Relaxed point defects in HoPbIr (P-62m)

Each is one defect in a periodic cell, named by the atoms that it adds and removes. Nearby atoms may have rearranged, and its site needn't be the most stable one. Unless it was free, the lattice is the bulk crystal's, which may come from another functional.

One Ho vacancy (Ho17Ir18Pb18), relaxed in r2SCAN:
53
Lattice="7.6741 0 -7.6303 -3.837 6.646 -7.6303 3.837 6.646 7.6303" pbc="T T T"
Ir 3.949 6.646 -13.474
Ho 0.798 6.646 -9.613
Ho 5.341 3.997 -9.517
Ir 3.833 6.646 -9.54
Ho 5.341 9.295 -9.517
Pb 6.641 1.828 -7.591
Ir 3.795 2.227 -7.609
Pb 5.861 6.646 -7.638
Pb 6.641 11.464 -7.591
Pb 2.736 4.962 -7.527
Pb -1.492 6.646 -7.492
Pb 2.736 8.33 -7.527
Ho 1.483 2.623 -5.739
Ho 5.371 3.985 -5.694
Ho 8.447 6.646 -5.734
Ho 5.371 9.307 -5.694
Ho 1.483 10.669 -5.739
Ir 3.955 6.646 -5.623
Pb 6.701 1.729 -3.879
Ir 3.845 2.202 -3.856
Pb 2.673 4.879 -3.919
Pb -1.66 6.646 -3.936
Pb 2.673 8.412 -3.919
Ir 3.845 11.09 -3.856
Pb 6.701 11.563 -3.879
Ir 7.702 4.4 -3.801
Pb 5.972 6.646 -3.776
Ir 7.702 8.892 -3.801
Ir -0.089 4.301 -3.708
Ir -0.089 8.991 -3.708
Ir 3.8 6.646 -2.076
Ho 5.364 3.94 -1.967
Ho 5.364 9.352 -1.967
Ho 1.557 2.657 -1.877
Ho 0.715 6.646 -1.929
Ho 1.557 10.635 -1.877
Ho 8.44 6.646 -1.825
Ir 3.818 2.374 -0.089
Pb 2.814 4.951 -0.068
Pb 5.818 6.646 -0.066
Pb 2.814 8.341 -0.068
Ir 3.818 10.918 -0.089
Ir 7.632 4.419 0.021
Ir 0.019 4.458 0.002
Ir 0.019 8.834 0.002
Ho 1.594 2.729 1.897
Ir 3.832 6.646 1.914
Ho 8.387 6.646 1.884
Ho 1.594 10.563 1.897
Pb 2.825 4.953 3.904
Pb 5.842 6.646 3.869
Pb 2.825 8.339 3.904
Ir 3.899 6.646 5.917
